Relaxed surfaces of CsScZnTe3 (Cmcm)

Miller indices refer to the conventional cell with roughly a = 4.2 Å, b = 16.5 Å, c = 11.1 Å. A slab's termination, or an adsorbate's site, needn't be the most stable one. Unless it was free, the lattice is the bulk crystal's, which may come from another functional.

A (010) slab (8 Cs, 8 Sc, 24 Te and 8 Zn atoms), relaxed in r2SCAN:
48
Lattice="8.5767 0 0 0 11.3276 0 0 0 33.5417" pbc="T T F"
Cs 8.532 8.496 8.574
Cs 2.207 2.832 8.725
Te 2.163 6.225 10.529
Te 6.41 6.212 10.55
Te 2.163 10.767 10.529
Te 6.41 10.78 10.55
Te 8.532 2.832 11.538
Te 4.353 2.832 11.572
Zn 6.386 8.496 11.826
Zn 2.186 8.496 11.852
Sc 4.304 0.007 12.528
Sc 8.565 0.001 12.499
Sc 4.304 5.657 12.528
Sc 8.565 5.663 12.499
Zn 2.142 2.832 13.129
Zn 6.454 2.832 13.234
Te 0.005 8.496 13.449
Te 4.285 8.496 13.5
Te 2.14 0.569 14.462
Te 6.442 0.551 14.504
Te 2.14 5.094 14.462
Te 6.442 5.113 14.504
Cs 2.122 8.496 16.717
Cs 6.45 8.496 16.728
Cs 0.022 2.832 16.825
Cs 4.271 2.832 16.813
Te 4.279 6.214 19.038
Te 4.279 10.777 19.038
Te 0.004 6.233 19.08
Te 0.004 10.758 19.08
Te 6.436 2.832 20.042
Te 2.139 2.832 20.093
Zn 4.267 8.496 20.308
Zn 0.003 8.496 20.413
Sc 2.156 -0.001 21.043
Sc 2.156 5.665 21.043
Sc 6.417 5.67 21.014
Sc 6.417 11.321 21.014
Zn 4.335 2.832 21.716
Zn 8.535 2.832 21.69
Te 2.189 8.496 22.004
Te 6.368 8.496 21.97
Te 4.31 0.548 22.992
Te 8.558 0.561 23.013
Te 4.31 5.116 22.992
Te 8.558 5.103 23.013
Cs 8.514 8.496 24.817
Cs 2.189 2.832 24.967

A (010) slab (4 Cs, 4 Sc, 12 Te and 4 Zn atoms), relaxed in r2SCAN with the first 8 atoms held:
24
Lattice="4.2884 0 0 0 11.3276 0 0 0 31.1957" pbc="T T F"
Sc 0 0 12.498
Sc 0 5.664 12.498
Zn 2.144 2.832 13.128
Te 0 8.496 13.494
Te 2.144 0.574 14.46
Te 2.144 5.09 14.46
Cs 2.144 8.496 16.736
Cs 0 2.832 16.806
Cs 0 8.496 8.438
Cs 2.144 2.832 8.523
Te 2.144 6.243 10.477
Te 2.144 10.748 10.477
Te 0 2.832 11.493
Zn 2.144 8.496 11.895
Te 0 6.249 18.875
Te 0 10.743 18.875
Te 2.144 2.832 19.852
Zn 0 8.496 20.305
Sc 2.144 0.01 20.902
Sc 2.144 5.654 20.902
Zn 0 2.832 21.545
Te 2.144 8.496 21.919
Te 0 0.567 22.798
Te 0 5.097 22.798

A (130) slab (6 Cs, 6 Sc, 18 Te and 6 Zn atoms), relaxed in r2SCAN with the first 12 atoms held:
36
Lattice="10.6964 0 0 0 11.3276 0 0 0 25.9003" pbc="T T F"
Zn 4.753 8.496 11.616
Cs 8.98 8.496 12.114
Te 5.816 6.238 12.417
Te 2.164 8.496 12.351
Te 5.816 10.754 12.417
Sc 2.96 0 12.95
Sc 2.96 5.664 12.95
Te 0.103 0.574 13.484
Te 3.755 2.832 13.549
Te 0.103 5.09 13.484
Cs 7.635 2.832 13.786
Zn 1.166 2.832 14.284
Cs 0.799 8.496 8.545
Zn 7.283 8.496 8.624
Te 8.237 6.173 8.752
Te 8.237 10.818 8.752
Te 4.669 8.496 8.902
Sc 5.577 0.006 9.709
Sc 5.577 5.658 9.709
Te 6.23 2.832 9.851
Cs 10.207 2.832 9.925
Te 2.698 0.556 10.039
Te 2.698 5.108 10.039
Zn 3.758 2.832 10.813
Zn 2.161 8.496 15.087
Te 3.221 6.22 15.861
Te 3.221 10.772 15.861
Cs 6.408 8.496 15.976
Te 10.386 8.496 16.049
Sc 0.343 5.67 16.191
Sc 0.343 11.322 16.191
Te 1.251 2.832 16.998
Te 8.379 0.509 17.148
Te 8.379 5.155 17.148
Zn 9.333 2.832 17.277
Cs 5.12 2.832 17.355

A (011) slab (6 Cs, 6 Sc, 18 Te and 6 Zn atoms), relaxed in r2SCAN:
36
Lattice="4.2884 0 0 0 20.505 0 0 0 31.2401" pbc="T T F"
Zn 0 5.077 8.693
Te 2.144 6.45 8.91
Te 0 2.647 9.374
Te 2.144 12.442 10.286
Cs 0 9.137 10.846
Sc 2.144 4.006 10.917
Cs 0 19.345 11.038
Sc 0 14.329 11.172
Te 2.144 16.238 11.257
Te 0 5.346 12.485
Te 2.144 1.608 12.722
Zn 2.144 12.22 12.883
Zn 0 2.978 13.602
Te 0 13.547 13.922
Te 2.144 9.856 14.014
Te 0 19.427 15.015
Cs 2.144 16.279 15.521
Sc 2.144 0.866 15.62
Sc 0 11.118 15.62
Cs 2.144 5.958 15.72
Te 0 2.81 16.225
Te 2.144 12.381 17.226
Te 0 8.69 17.318
Zn 0 19.259 17.638
Zn 2.144 10.017 18.357
Te 2.144 0.124 18.518
Te 0 16.891 18.756
Te 2.144 5.999 19.983
Sc 0 7.908 20.068
Cs 0 2.892 20.202
Sc 2.144 18.231 20.323
Cs 0 13.1 20.394
Te 2.144 9.795 20.954
Te 0 19.59 21.866
Te 2.144 15.787 22.33
Zn 0 17.16 22.547

A (152) slab (10 Cs, 10 Sc, 30 Te and 10 Zn atoms), relaxed in r2SCAN:
60
Lattice="13.7104 0 0 6.7067 12.5258 0 0 0 30.7516" pbc="T T F"
Te 11.061 10.264 8.431
Cs 1.607 0.32 8.518
Zn 11.928 12.168 10.02
Te 14.497 12.432 10.012
Te 4.33 2.181 10.145
Te 7.246 9.786 10.666
Te 9.921 3.268 10.763
Sc 10.001 9.459 10.787
Sc 7.134 2.447 10.893
Te 6.305 5.653 11.033
Cs 18.002 12.176 11.162
Zn 8.851 5.452 11.331
Cs 13.197 5.061 12.127
Te 0.782 1.286 12.507
Zn 8.206 11.31 12.623
Te 10.931 11.348 12.595
Te 9.974 7.327 12.701
Sc 6.915 7.867 12.944
Sc 3.668 1.747 12.974
Te 17.799 8.557 13.032
Te 3.066 4.61 13.422
Zn 5.749 4.583 13.408
Cs 14.682 10.821 13.421
Te 6.557 2.074 13.64
Cs 9.775 3.936 14.746
Te 11.128 0.112 14.941
Te 7.582 10.142 14.926
Zn 18.606 10.127 14.968
Te 6.576 6.208 15.322
Sc 14.007 0.558 15.376
Sc 17.361 6.821 15.376
Te 14.435 7.434 15.43
Te 3.177 1.005 15.81
Zn 2.405 3.516 15.783
Te 13.429 3.5 15.826
Cs 11.236 9.706 16.005
Te 14.454 11.568 17.112
Cs 6.329 2.822 17.33
Te 17.945 9.032 17.329
Zn 15.262 9.06 17.343
Te 3.212 5.086 17.719
Sc 14.096 5.775 17.808
Sc 17.343 11.895 17.778
Zn 12.805 2.332 18.129
Te 11.037 6.315 18.05
Te 10.08 2.295 18.156
Te 20.229 12.356 18.244
Cs 7.814 8.582 18.625
Zn 12.161 8.191 19.42
Cs 3.009 1.467 19.589
Te 14.706 7.99 19.719
Sc 13.877 11.195 19.858
Sc 11.01 4.184 19.965
Te 11.09 10.375 19.989
Te 13.765 3.857 20.086
Te 16.681 11.462 20.606
Te 6.514 1.21 20.74
Zn 9.083 1.474 20.732
Cs 12.697 0.797 22.234
Te 9.951 3.379 22.32
